Relaxed point defects in HfO2 (Pca21)

Each is one defect in a periodic cell, named by the atoms that it adds and removes. Nearby atoms may have rearranged, and its site needn't be the most stable one. Unless it was free, the lattice is the bulk crystal's, which may come from another functional.

One Hf vacancy (Hf31O64, charge -4), loosely relaxed in r2SCAN:
95
Lattice="10.4936 0 0 5.2468 -10.0611 0 5.2468 0 -10.1195" pbc="T T T"
Hf 15.92 -3.873 -10.095
Hf 13.314 -1.132 -10.105
O 14.5 -9.876 -8.884
O 11.891 -5.226 -8.852
O 9.27 -4.828 -8.86
O 11.83 -0.22 -8.89
O 19.633 -9.939 -8.807
O 17.135 -5.235 -8.842
O 14.528 -4.854 -8.844
O 6.7 -0.303 -8.758
O 16.441 -7.914 -8.298
O 8.554 -7.172 -8.265
O 13.824 -7.225 -8.332
O 5.938 -2.876 -8.288
O 11.203 -2.869 -8.294
O 8.598 -2.209 -8.296
O 13.84 -2.242 -8.313
O 11.221 -7.879 -7.923
Hf 18.227 -8.927 -7.655
Hf 5.076 -1.094 -7.66
Hf 12.867 -8.908 -7.612
Hf 10.31 -6.224 -7.563
Hf 15.567 -6.217 -7.605
Hf 7.682 -3.864 -7.596
Hf 12.945 -3.873 -7.586
Hf 10.295 -1.172 -7.626
O 14.339 -9.885 -6.359
O 11.733 -0.205 -6.384
O 9.103 -9.84 -6.306
O 6.434 -5.219 -6.318
O 11.701 -5.22 -6.301
O 9.061 -4.829 -6.306
O 14.325 -4.845 -6.325
O 6.451 -0.202 -6.279
O 7.188 -7.89 -5.807
O 15.046 -7.2 -5.802
O 7.172 -2.854 -5.777
O 12.425 -2.861 -5.76
O 4.546 -2.169 -5.783
O 9.808 -2.167 -5.787
O 9.808 -7.153 -5.694
O 12.487 -7.945 -5.623
Hf 10.682 -8.866 -5.053
Hf 15.938 -8.901 -5.111
Hf 8.055 -1.163 -5.058
Hf 13.314 -1.158 -5.062
Hf 8.038 -6.218 -5.034
Hf 13.31 -6.211 -5.032
Hf 5.42 -3.846 -5.048
Hf 10.669 -3.842 -5.035
O 11.895 -0.162 -3.876
O 9.307 -9.892 -3.804
O 14.554 -9.853 -3.842
O 6.717 -5.161 -3.8
O 11.924 -5.212 -3.785
O 14.556 -4.854 -3.79
O 9.315 -4.841 -3.782
O 6.684 -0.189 -3.774
O 5.954 -7.855 -3.345
O 8.595 -7.212 -3.268
O 5.943 -2.828 -3.25
O 3.323 -2.17 -3.251
O 8.589 -2.198 -3.305
O 11.182 -7.899 -3.207
O 13.812 -7.192 -3.244
O 11.192 -2.848 -3.231
Hf 7.622 -8.876 -2.472
Hf 12.967 -8.892 -2.509
Hf 10.315 -6.212 -2.517
Hf 7.703 -3.829 -2.516
Hf 12.939 -3.842 -2.506
Hf 5.071 -1.145 -2.515
Hf 10.336 -1.114 -2.47
Hf 5.069 -6.264 -2.438
O 14.188 -10.051 -1.4
O 1.378 -0.365 -1.39
O 9.105 -9.805 -1.27
O 11.709 -5.226 -1.271
O 6.434 -5.146 -1.269
O 9.06 -4.845 -1.267
O 3.832 -4.731 -1.263
O 6.404 -0.162 -1.269
O 7.229 -7.761 -0.879
O 4.467 -7.089 -0.778
O 12.409 -7.915 -0.693
O 9.834 -7.153 -0.689
O 1.927 -2.903 -0.66
O 7.145 -2.824 -0.724
O 9.796 -2.213 -0.713
O 4.527 -2.126 -0.708
Hf 10.639 -8.885 -0.013
Hf 8.003 -6.226 -0.007
Hf 13.36 -6.241 -0.007
Hf 5.39 -3.828 -0.004
Hf 2.721 -1.11 -0.018

One Hf vacancy (Hf31O64, charge -3, atomic moments summing to 0.9 μB), loosely relaxed in r2SCAN:
95
Lattice="10.4936 0 0 5.2468 -10.0611 0 5.2468 0 -10.1195" pbc="T T T"
Hf 18.482 -6.216 -10.057
Hf 15.893 -3.857 -10.088
Hf 10.651 -3.846 -10.107
Hf 13.316 -1.123 -10.116
O 14.502 -9.878 -8.897
O 11.887 -5.238 -8.853
O 9.245 -4.812 -8.85
O 11.828 -0.221 -8.897
O 19.625 -9.927 -8.814
O 17.122 -5.226 -8.829
O 14.531 -4.858 -8.835
O 6.699 -0.301 -8.776
O 16.442 -7.898 -8.314
O 8.542 -7.168 -8.264
O 13.814 -7.234 -8.325
O 5.938 -2.868 -8.287
O 11.2 -2.877 -8.299
O 8.597 -2.198 -8.29
O 13.84 -2.237 -8.322
O 11.205 -7.893 -7.901
Hf 18.219 -8.931 -7.654
Hf 5.074 -1.086 -7.669
Hf 12.866 -8.917 -7.61
Hf 10.305 -6.215 -7.563
Hf 15.547 -6.224 -7.584
Hf 12.947 -3.871 -7.586
Hf 7.685 -3.844 -7.582
Hf 10.297 -1.173 -7.628
O 14.35 -9.88 -6.368
O 11.739 -0.209 -6.388
O 9.105 -9.837 -6.312
O 6.434 -5.215 -6.319
O 11.699 -5.225 -6.297
O 9.063 -4.828 -6.306
O 14.316 -4.845 -6.314
O 6.46 -0.211 -6.289
O 7.18 -7.889 -5.808
O 15.047 -7.194 -5.779
O 7.179 -2.855 -5.768
O 12.422 -2.862 -5.766
O 4.544 -2.163 -5.792
O 9.811 -2.169 -5.786
O 9.807 -7.153 -5.69
O 12.492 -7.946 -5.606
Hf 10.684 -8.872 -5.062
Hf 15.939 -8.91 -5.117
Hf 5.422 -3.826 -5.071
Hf 8.062 -1.156 -5.064
Hf 13.313 -1.162 -5.067
Hf 8.047 -6.226 -5.046
Hf 13.302 -6.214 -5.021
Hf 10.67 -3.844 -5.032
O 14.546 -9.848 -3.85
O 11.893 -0.161 -3.878
O 9.308 -9.896 -3.805
O 6.695 -5.191 -3.795
O 11.929 -5.211 -3.772
O 9.304 -4.838 -3.782
O 14.566 -4.837 -3.791
O 6.676 -0.198 -3.787
O 5.948 -7.864 -3.331
O 8.586 -7.212 -3.265
O 5.951 -2.839 -3.263
O 3.323 -2.186 -3.26
O 8.595 -2.188 -3.299
O 11.186 -7.895 -3.206
O 13.844 -7.183 -3.206
O 11.202 -2.855 -3.221
Hf 5.133 -6.203 -2.566
Hf 7.636 -8.892 -2.476
Hf 12.961 -8.895 -2.539
Hf 10.304 -6.214 -2.52
Hf 7.706 -3.819 -2.514
Hf 12.925 -3.841 -2.497
Hf 5.073 -1.161 -2.526
Hf 10.331 -1.109 -2.479
O 14.203 -10.016 -1.401
O 1.391 -0.383 -1.396
O 9.111 -9.827 -1.269
O 6.436 -5.137 -1.292
O 9.054 -4.843 -1.262
O 6.41 -0.162 -1.282
O 11.679 -5.227 -1.248
O 3.821 -4.881 -1.243
O 7.215 -7.767 -0.882
O 12.461 -7.913 -0.688
O 9.83 -7.169 -0.696
O 4.572 -6.904 -0.684
O 1.943 -2.935 -0.656
O 7.15 -2.822 -0.721
O 4.516 -2.186 -0.742
O 9.802 -2.196 -0.719
Hf 10.645 -8.893 -0.019
Hf 8.007 -6.231 -0.006
Hf 2.729 -1.128 -0.021

One interstitial O atom (Hf32O65, charge -3, atomic moments summing to 0.7 μB), loosely relaxed in r2SCAN:
97
Lattice="10.4936 0 0 5.2468 -10.0611 0 5.2468 0 -10.1195" pbc="T T T"
Hf 15.873 -3.885 -10.104
Hf 10.613 -3.811 -10.102
Hf 10.889 -8.695 -9.955
Hf 13.146 -6.445 -9.994
O 12.879 -8.487 -9.62
O 14.64 -10.018 -8.87
O 19.808 -9.855 -8.907
O 17.143 -5.244 -8.851
O 14.516 -4.861 -8.851
O 9.263 -4.848 -8.861
O 11.95 -0.191 -8.882
O 11.893 -5.206 -8.818
O 6.601 -0.403 -8.777
O 16.407 -7.912 -8.316
O 8.566 -7.193 -8.314
O 5.918 -2.943 -8.26
O 11.23 -2.879 -8.294
O 8.597 -2.232 -8.321
O 13.837 -2.182 -8.307
O 13.776 -7.049 -7.987
O 11.062 -8.072 -7.883
Hf 12.94 -8.902 -7.598
Hf 18.234 -8.905 -7.643
Hf 10.342 -6.206 -7.588
Hf 15.579 -6.195 -7.565
Hf 7.695 -3.871 -7.593
Hf 12.985 -3.899 -7.594
Hf 5.083 -1.183 -7.603
Hf 10.351 -1.233 -7.582
O 9.098 -9.893 -6.366
O 14.347 -9.914 -6.368
O 11.751 -0.233 -6.374
O 6.479 -5.239 -6.297
O 11.743 -5.241 -6.303
O 9.107 -4.853 -6.336
O 14.374 -4.808 -6.288
O 6.489 -0.232 -6.287
O 7.206 -7.913 -5.858
O 15.087 -7.195 -5.758
O 7.197 -2.883 -5.772
O 12.429 -2.875 -5.781
O 4.569 -2.187 -5.755
O 9.81 -2.198 -5.763
O 9.808 -7.17 -5.74
O 12.489 -7.94 -5.635
Hf 15.915 -8.929 -5.163
Hf 10.702 -8.865 -5.091
Hf 8.056 -6.223 -5.066
Hf 8.05 -1.187 -5.051
Hf 13.323 -1.195 -5.085
Hf 13.358 -6.217 -5.022
Hf 5.443 -3.88 -5.011
Hf 10.698 -3.882 -5.035
O 9.307 -9.897 -3.859
O 14.555 -9.895 -3.85
O 6.739 -5.218 -3.762
O 11.953 -5.219 -3.776
O 9.325 -4.861 -3.793
O 14.6 -4.877 -3.758
O 6.68 -0.189 -3.785
O 11.909 -0.226 -3.841
O 16.426 -7.914 -3.509
O 8.628 -7.254 -3.348
O 5.968 -2.828 -3.261
O 3.331 -2.19 -3.267
O 11.186 -7.895 -3.228
O 13.852 -7.214 -3.216
O 11.203 -2.861 -3.239
O 8.588 -2.189 -3.246
Hf 7.638 -8.874 -2.619
Hf 5.072 -1.157 -2.553
Hf 12.946 -8.88 -2.533
Hf 10.278 -6.222 -2.498
Hf 7.697 -3.862 -2.46
Hf 12.963 -3.861 -2.499
Hf 10.318 -1.155 -2.518
Hf 5.198 -6.349 -2.418
O 14.258 -9.946 -1.355
O 6.838 -7.431 -1.401
O 9.058 -9.852 -1.337
O 11.661 -5.214 -1.256
O 6.33 -5.029 -1.263
O 9.024 -4.895 -1.254
O 6.412 -0.184 -1.272
O 1.213 -0.099 -1.279
O 3.772 -4.858 -1.239
O 4.506 -2.159 -0.758
O 12.353 -7.892 -0.725
O 4.419 -7.259 -0.723
O 9.725 -7.24 -0.711
O 1.901 -2.826 -0.708
O 7.155 -2.796 -0.698
O 9.797 -2.198 -0.729
Hf 10.63 -8.915 -0.015
Hf 13.267 -6.215 -0.006
Hf 2.767 -1.091 -0.002
Hf 8.072 -1.138 -0.014

One interstitial Hf atom (Hf33O64, charge +4), loosely relaxed in r2SCAN:
97
Lattice="10.4936 0 0 5.2468 -10.0611 0 5.2468 0 -10.1195" pbc="T T T"
Hf 10.694 -8.859 -10.076
Hf 10.676 -3.773 -10.117
Hf 7.997 -1.441 -10.055
Hf 13.993 -8.686 -9.958
Hf 13.527 -1.251 -10.037
Hf 16.802 -8.849 -9.844
O 15.211 -9.994 -9.039
O 12.573 -9.783 -8.994
O 15.178 -0.217 -8.955
O 14.512 -4.85 -8.854
O 17.156 -5.185 -8.834
O 11.873 -5.142 -8.81
O 9.291 -4.764 -8.829
O 17.958 -9.921 -8.75
O 13.808 -7.266 -8.47
O 6.128 -2.724 -8.514
O 8.622 -7.214 -8.444
O 11.286 -2.73 -8.378
O 13.931 -2.283 -8.259
O 8.63 -2.171 -8.283
O 11.214 -7.822 -8.235
O 16.584 -7.786 -8.101
Hf 10.266 -6.176 -7.586
Hf 15.554 -6.144 -7.567
Hf 7.691 -3.868 -7.563
Hf 12.908 -3.83 -7.518
Hf 10.349 -1.244 -7.456
Hf 5.129 -1.371 -7.402
Hf 12.88 -8.621 -7.172
Hf 18.367 -8.592 -7.166
O 14.249 -9.939 -6.38
O 6.412 -0.083 -6.352
O 9.061 -9.996 -6.299
O 6.401 -5.21 -6.287
O 11.637 -5.219 -6.297
O 9.023 -4.868 -6.277
O 14.3 -4.863 -6.306
O 11.656 -0.083 -6.346
O 9.467 -7.407 -5.982
O 14.696 -7.378 -6.022
O 6.977 -2.756 -5.916
O 12.277 -2.819 -5.825
O 9.678 -2.225 -5.763
O 4.417 -2.27 -5.69
O 12.14 -7.748 -5.575
O 6.98 -7.801 -5.523
Hf 15.768 -8.897 -5.08
Hf 7.965 -1.196 -5.061
Hf 10.53 -8.931 -4.989
Hf 13.244 -6.129 -4.981
Hf 5.377 -3.875 -4.97
Hf 10.596 -3.878 -5.007
Hf 13.212 -1.223 -5.029
Hf 8.002 -6.134 -4.929
O 11.77 -0.229 -3.854
O 9.156 -9.875 -3.782
O 14.427 -9.874 -3.829
O 11.84 -5.239 -3.767
O 14.479 -4.854 -3.784
O 6.552 -0.226 -3.814
O 6.623 -5.187 -3.739
O 9.259 -4.871 -3.749
O 13.835 -7.219 -3.313
O 11.185 -2.844 -3.286
O 8.54 -2.169 -3.304
O 11.136 -7.956 -3.204
O 5.848 -7.912 -3.232
O 8.581 -7.232 -3.232
O 5.933 -2.835 -3.212
O 3.306 -2.176 -3.248
Hf 7.555 -8.932 -2.698
Hf 12.947 -8.925 -2.593
Hf 12.911 -3.856 -2.565
Hf 10.352 -6.267 -2.483
Hf 5.05 -6.213 -2.485
Hf 7.691 -3.789 -2.495
Hf 10.292 -1.153 -2.538
Hf 5.035 -1.148 -2.487
O 8.835 -9.997 -1.334
O 11.708 -5.229 -1.256
O 9.098 -4.876 -1.27
O 3.855 -4.772 -1.28
O 1.122 -0.121 -1.282
O 14.314 -9.844 -1.241
O 6.443 -5.15 -1.244
O 6.503 -0.183 -1.21
O 12.606 -7.709 -0.91
O 7.236 -7.752 -0.798
O 12.37 -2.924 -0.808
O 9.805 -2.265 -0.841
O 4.628 -7.121 -0.683
O 7.218 -2.862 -0.673
O 4.5 -2.164 -0.731
O 9.964 -7.325 -0.618
Hf 13.371 -6.063 -0.017
Hf 7.929 -5.902 -0.003
Hf 10.676 -3.898 -0.027

One interstitial Hf atom (Hf33O64, charge +3, atomic moments summing to 0.9 μB), loosely relaxed in r2SCAN:
97
Lattice="10.4936 0 0 5.2468 -10.0611 0 5.2468 0 -10.1195" pbc="T T T"
Hf 10.708 -8.845 -10.075
Hf 10.693 -3.809 -10.117
Hf 8.072 -1.438 -9.98
Hf 13.49 -1.226 -10.047
Hf 16.703 -8.865 -9.878
Hf 14.033 -8.682 -9.936
O 12.558 -9.814 -8.982
O 9.897 -0.087 -9.003
O 14.527 -4.845 -8.861
O 15.1 -0.145 -8.922
O 11.898 -5.185 -8.836
O 17.154 -5.194 -8.84
O 9.294 -4.797 -8.839
O 17.822 -10.027 -8.709
O 8.621 -7.235 -8.451
O 6.129 -2.719 -8.484
O 13.813 -7.272 -8.443
O 11.282 -2.791 -8.368
O 13.93 -2.291 -8.274
O 11.215 -7.838 -8.222
O 8.653 -2.237 -8.233
O 16.558 -7.809 -8.129
Hf 10.279 -6.187 -7.594
Hf 15.551 -6.159 -7.581
Hf 7.689 -3.896 -7.553
Hf 12.916 -3.857 -7.547
Hf 5.104 -1.351 -7.421
Hf 10.394 -1.266 -7.446
Hf 12.881 -8.64 -7.176
Hf 18.347 -8.639 -7.221
O 14.258 -9.945 -6.37
O 9.05 -9.993 -6.286
O 6.4 -5.222 -6.299
O 11.647 -5.228 -6.303
O 9.037 -4.874 -6.287
O 14.307 -4.863 -6.313
O 6.405 -0.095 -6.348
O 11.659 -0.1 -6.305
O 9.495 -7.397 -5.977
O 14.721 -7.369 -6.001
O 7.014 -2.789 -5.875
O 12.292 -2.822 -5.84
O 4.429 -2.259 -5.7
O 9.695 -2.218 -5.723
O 6.992 -7.809 -5.575
O 12.166 -7.767 -5.559
Hf 15.78 -8.894 -5.076
Hf 7.974 -1.197 -5.054
Hf 10.526 -8.919 -4.983
Hf 8.005 -6.15 -4.951
Hf 13.251 -6.127 -4.985
Hf 5.381 -3.873 -4.986
Hf 10.612 -3.873 -5.007
Hf 13.21 -1.225 -5.02
O 9.161 -9.871 -3.773
O 14.433 -9.86 -3.82
O 6.623 -5.184 -3.761
O 11.856 -5.217 -3.773
O 9.255 -4.862 -3.771
O 14.486 -4.847 -3.788
O 6.555 -0.213 -3.814
O 11.784 -0.221 -3.833
O 5.862 -7.895 -3.257
O 8.572 -7.221 -3.254
O 13.835 -7.208 -3.306
O 11.187 -2.836 -3.273
O 3.311 -2.176 -3.254
O 8.539 -2.144 -3.278
O 11.12 -7.936 -3.197
O 5.924 -2.827 -3.227
Hf 7.563 -8.922 -2.667
Hf 12.939 -8.91 -2.587
Hf 5.057 -6.21 -2.496
Hf 10.331 -6.237 -2.482
Hf 7.681 -3.773 -2.519
Hf 12.918 -3.843 -2.549
Hf 5.037 -1.144 -2.48
Hf 10.296 -1.136 -2.525
O 8.837 -10.005 -1.327
O 6.465 -5.153 -1.272
O 11.709 -5.194 -1.265
O 3.859 -4.789 -1.284
O 9.106 -4.758 -1.296
O 1.103 -0.087 -1.288
O 14.301 -9.825 -1.236
O 6.515 -0.206 -1.227
O 12.563 -7.7 -0.924
O 7.236 -7.749 -0.811
O 12.399 -2.892 -0.783
O 9.828 -2.21 -0.804
O 4.628 -7.125 -0.695
O 7.21 -2.854 -0.683
O 4.525 -2.194 -0.738
O 9.826 -7.112 -0.647
Hf 7.996 -5.918 -0.063
Hf 13.356 -6.088 -0.026
Hf 10.686 -3.861 -0.029

O in place of one Hf atom (Hf31O65, charge -2), loosely relaxed in r2SCAN:
96
Lattice="10.4936 0 0 5.2468 -10.0611 0 5.2468 0 -10.1195" pbc="T T T"
Hf 18.511 -6.203 -10.051
Hf 13.3 -6.121 -10.076
Hf 10.649 -3.847 -10.117
Hf 15.916 -3.84 -10.098
Hf 13.304 -1.126 -10.114
O 14.514 -9.88 -8.9
O 14.524 -4.872 -8.854
O 9.261 -4.818 -8.86
O 11.829 -0.212 -8.898
O 19.625 -9.929 -8.827
O 11.887 -5.236 -8.835
O 17.147 -5.24 -8.844
O 6.701 -0.276 -8.786
O 16.444 -7.894 -8.319
O 8.569 -7.177 -8.279
O 13.804 -7.217 -8.316
O 5.942 -2.878 -8.29
O 11.198 -2.872 -8.316
O 8.595 -2.193 -8.297
O 13.843 -2.243 -8.323
O 11.193 -7.905 -7.772
Hf 18.225 -8.935 -7.659
Hf 5.082 -1.076 -7.687
Hf 12.876 -8.918 -7.602
Hf 15.557 -6.231 -7.572
Hf 7.696 -3.844 -7.586
Hf 12.934 -3.848 -7.565
Hf 10.3 -1.173 -7.629
Hf 10.299 -6.215 -7.519
O 14.351 -9.874 -6.369
O 11.738 -0.202 -6.392
O 9.114 -9.834 -6.323
O 6.433 -5.212 -6.326
O 11.696 -5.222 -6.275
O 9.056 -4.835 -6.3
O 14.314 -4.845 -6.328
O 6.47 -0.219 -6.295
O 7.177 -7.891 -5.802
O 15.048 -7.181 -5.766
O 7.174 -2.859 -5.769
O 12.407 -2.859 -5.77
O 4.538 -2.153 -5.809
O 9.803 -2.167 -5.789
O 12.516 -7.968 -5.555
O 9.788 -7.135 -5.631
Hf 10.691 -8.866 -5.082
Hf 15.925 -8.904 -5.117
Hf 5.415 -3.813 -5.091
Hf 8.054 -1.155 -5.07
Hf 13.314 -1.166 -5.096
Hf 8.021 -6.223 -5.031
Hf 13.285 -6.204 -5.017
Hf 10.651 -3.838 -5.017
O 14.537 -9.845 -3.851
O 11.889 -0.166 -3.898
O 9.269 -9.869 -3.809
O 6.659 -5.183 -3.801
O 11.912 -5.214 -3.76
O 9.279 -4.847 -3.772
O 14.537 -4.812 -3.811
O 6.65 -0.202 -3.79
O 5.958 -7.874 -3.297
O 5.94 -2.843 -3.258
O 3.314 -2.175 -3.272
O 8.59 -2.191 -3.305
O 11.161 -7.899 -3.194
O 8.524 -7.198 -3.189
O 13.85 -7.165 -3.179
O 11.193 -2.86 -3.214
Hf 7.648 -8.976 -2.57
Hf 12.947 -8.894 -2.552
Hf 5.125 -6.157 -2.611
Hf 10.288 -6.215 -2.517
Hf 7.701 -3.814 -2.523
Hf 12.929 -3.843 -2.493
Hf 5.063 -1.158 -2.531
Hf 10.315 -1.112 -2.472
O 14.169 -10.033 -1.414
O 1.402 -0.395 -1.424
O 9.085 -9.813 -1.273
O 6.477 -5.181 -1.279
O 3.835 -4.937 -1.273
O 6.388 -0.155 -1.277
O 11.672 -5.247 -1.241
O 9.073 -4.812 -1.249
O 4.509 -2.19 -0.753
O 7.043 -7.851 -0.723
O 12.46 -7.891 -0.691
O 9.701 -7.205 -0.705
O 4.789 -7.047 -0.678
O 1.952 -2.94 -0.655
O 7.148 -2.836 -0.728
O 9.806 -2.185 -0.712
O 5.615 -8.213 -0.438
Hf 10.637 -8.897 -0.014
Hf 2.728 -1.119 -0.015

O in place of one Hf atom (Hf31O65, charge -4), loosely relaxed in r2SCAN:
96
Lattice="10.4936 0 0 5.2468 -10.0611 0 5.2468 0 -10.1195" pbc="T T T"
Hf 15.868 -8.884 -10.102
Hf 15.913 -3.87 -10.063
Hf 10.628 -3.844 -10.114
Hf 18.485 -6.149 -10.044
Hf 13.277 -1.196 -10.042
O 14.509 -9.889 -8.87
O 11.829 -0.221 -8.87
O 19.647 -9.956 -8.821
O 11.889 -5.24 -8.84
O 17.136 -5.229 -8.79
O 14.53 -4.867 -8.822
O 9.268 -4.831 -8.836
O 6.713 -0.307 -8.74
O 13.822 -7.248 -8.352
O 16.446 -7.906 -8.298
O 5.948 -2.88 -8.261
O 11.219 -2.868 -8.305
O 13.852 -2.262 -8.266
O 8.608 -2.218 -8.289
O 8.542 -7.161 -8.236
O 11.222 -7.895 -7.913
Hf 18.248 -8.934 -7.661
Hf 12.873 -8.913 -7.588
Hf 15.555 -6.233 -7.57
Hf 12.937 -3.892 -7.559
Hf 10.3 -1.184 -7.611
Hf 5.087 -1.093 -7.644
Hf 10.302 -6.246 -7.54
Hf 7.692 -3.842 -7.533
O 11.753 -0.228 -6.381
O 9.119 -9.853 -6.305
O 14.347 -9.899 -6.342
O 6.42 -5.222 -6.286
O 11.686 -5.217 -6.285
O 9.046 -4.856 -6.273
O 14.319 -4.854 -6.303
O 6.459 -0.204 -6.254
O 7.215 -7.909 -5.869
O 15.036 -7.225 -5.819
O 7.185 -2.845 -5.754
O 4.561 -2.179 -5.764
O 9.821 -2.183 -5.793
O 9.824 -7.171 -5.676
O 12.429 -2.874 -5.741
O 12.5 -7.939 -5.623
Hf 15.969 -8.917 -5.132
Hf 13.334 -1.177 -5.061
Hf 10.72 -8.867 -5.011
Hf 8.028 -6.268 -5.005
Hf 13.312 -6.206 -5.014
Hf 5.425 -3.852 -5.013
Hf 10.659 -3.85 -5.005
Hf 8.067 -1.152 -5.02
O 11.92 -0.176 -3.87
O 9.331 -9.903 -3.79
O 14.614 -9.831 -3.806
O 6.734 -5.171 -3.77
O 11.937 -5.206 -3.763
O 9.326 -4.872 -3.762
O 14.592 -4.855 -3.76
O 6.731 -0.182 -3.737
O 6.096 -7.78 -3.523
O 8.662 -7.26 -3.275
O 13.812 -7.128 -3.256
O 8.637 -2.253 -3.344
O 11.247 -7.895 -3.173
O 11.211 -2.87 -3.204
O 5.971 -2.815 -3.238
O 3.339 -2.183 -3.241
Hf 7.638 -8.904 -2.49
Hf 10.329 -6.228 -2.511
Hf 12.972 -3.854 -2.493
Hf 7.711 -3.842 -2.511
Hf 5.102 -1.133 -2.498
Hf 13.058 -8.848 -2.417
Hf 5.129 -6.368 -2.425
Hf 10.347 -1.153 -2.45
O 8.793 -0.257 -1.468
O 15.094 -8.155 -1.424
O 1.373 -0.373 -1.376
O 6.413 -5.134 -1.263
O 9.077 -9.81 -1.248
O 11.698 -5.237 -1.228
O 9.053 -4.857 -1.25
O 3.806 -4.825 -1.227
O 6.355 -0.111 -1.236
O 7.209 -7.685 -0.98
O 9.844 -7.163 -0.684
O 7.142 -2.843 -0.718
O 4.525 -2.151 -0.714
O 9.824 -2.248 -0.667
O 12.49 -7.889 -0.631
O 1.948 -2.927 -0.642
O 4.608 -7.011 -0.506
Hf 8.005 -6.22 -0.002
Hf 2.719 -1.123 -0.008

O in place of one Hf atom (Hf31O65, charge -6), loosely relaxed in r2SCAN:
96
Lattice="10.4936 0 0 5.2468 -10.0611 0 5.2468 0 -10.1195" pbc="T T T"
Hf 15.849 -8.84 -10.094
Hf 15.933 -3.859 -10.092
O 10.005 -6.658 -9.992
Hf 18.539 -6.12 -9.999
Hf 13.21 -1.266 -10.001
O 14.507 -9.867 -8.895
O 19.605 -9.947 -8.861
O 11.9 -5.212 -8.868
O 14.505 -4.852 -8.868
O 11.808 -0.197 -8.884
O 17.1 -5.211 -8.817
O 9.169 -4.628 -8.791
O 6.698 -0.265 -8.781
O 13.784 -7.243 -8.412
O 11.222 -2.837 -8.365
O 16.41 -7.896 -8.284
O 5.925 -2.855 -8.272
O 13.84 -2.252 -8.227
O 8.559 -2.123 -8.248
O 8.429 -7.09 -8.096
O 11.187 -7.941 -7.783
Hf 18.225 -8.922 -7.653
Hf 10.271 -6.247 -7.662
Hf 5.082 -1.063 -7.673
Hf 12.887 -8.91 -7.603
Hf 15.531 -6.194 -7.591
Hf 12.894 -3.894 -7.551
Hf 10.295 -1.183 -7.639
Hf 7.667 -3.805 -7.538
O 14.353 -9.867 -6.38
O 14.285 -4.896 -6.362
O 11.748 -0.21 -6.391
O 9.118 -9.84 -6.334
O 6.388 -5.203 -6.339
O 11.618 -5.166 -6.335
O 9.014 -4.835 -6.271
O 6.469 -0.183 -6.284
O 9.829 -2.172 -5.853
O 7.217 -7.925 -5.842
O 15.06 -7.202 -5.819
O 7.16 -2.796 -5.793
O 4.562 -2.148 -5.763
O 9.827 -7.141 -5.671
O 12.421 -2.85 -5.742
O 12.556 -7.915 -5.591
Hf 15.976 -8.885 -5.117
Hf 10.761 -8.812 -5.053
Hf 13.344 -1.166 -5.071
Hf 8.077 -1.138 -5.052
Hf 8.037 -6.256 -5.021
Hf 5.429 -3.843 -5.002
Hf 10.628 -3.822 -5.008
Hf 13.388 -6.188 -4.922
O 14.598 -9.886 -3.887
O 6.832 -5.013 -3.919
O 14.408 -4.593 -3.894
O 11.934 -0.135 -3.887
O 9.345 -9.837 -3.809
O 11.92 -5.201 -3.777
O 9.37 -4.897 -3.77
O 6.722 -0.188 -3.765
O 6.15 -7.749 -3.506
O 8.684 -2.331 -3.468
O 8.678 -7.236 -3.251
O 11.314 -7.86 -3.203
O 13.944 -7.092 -3.157
O 5.966 -2.786 -3.22
O 11.216 -2.809 -3.187
O 3.318 -2.072 -3.208
Hf 7.684 -8.929 -2.554
Hf 7.72 -3.834 -2.558
Hf 10.376 -6.214 -2.544
Hf 12.991 -3.835 -2.531
Hf 5.099 -1.106 -2.511
Hf 13.106 -8.9 -2.387
Hf 10.311 -1.052 -2.387
Hf 5.184 -6.934 -1.87
O 15.057 -8.751 -1.617
O 8.48 -0.613 -1.643
O 1.447 -0.415 -1.405
O 6.495 -5.224 -1.33
O 11.712 -5.219 -1.254
O 3.822 -4.899 -1.299
O 9.099 -4.802 -1.272
O 9.068 -9.782 -1.244
O 6.277 -0.021 -1.247
O 7.098 -7.692 -1.016
O 9.808 -7.144 -0.712
O 7.128 -2.918 -0.71
O 4.537 -2.183 -0.725
O 12.537 -7.861 -0.606
O 1.983 -2.947 -0.612
O 9.875 -2.168 -0.58
Hf 8.012 -6.17 -0.066
Hf 5.361 -3.974 -0.064
Hf 2.745 -1.133 -0.015
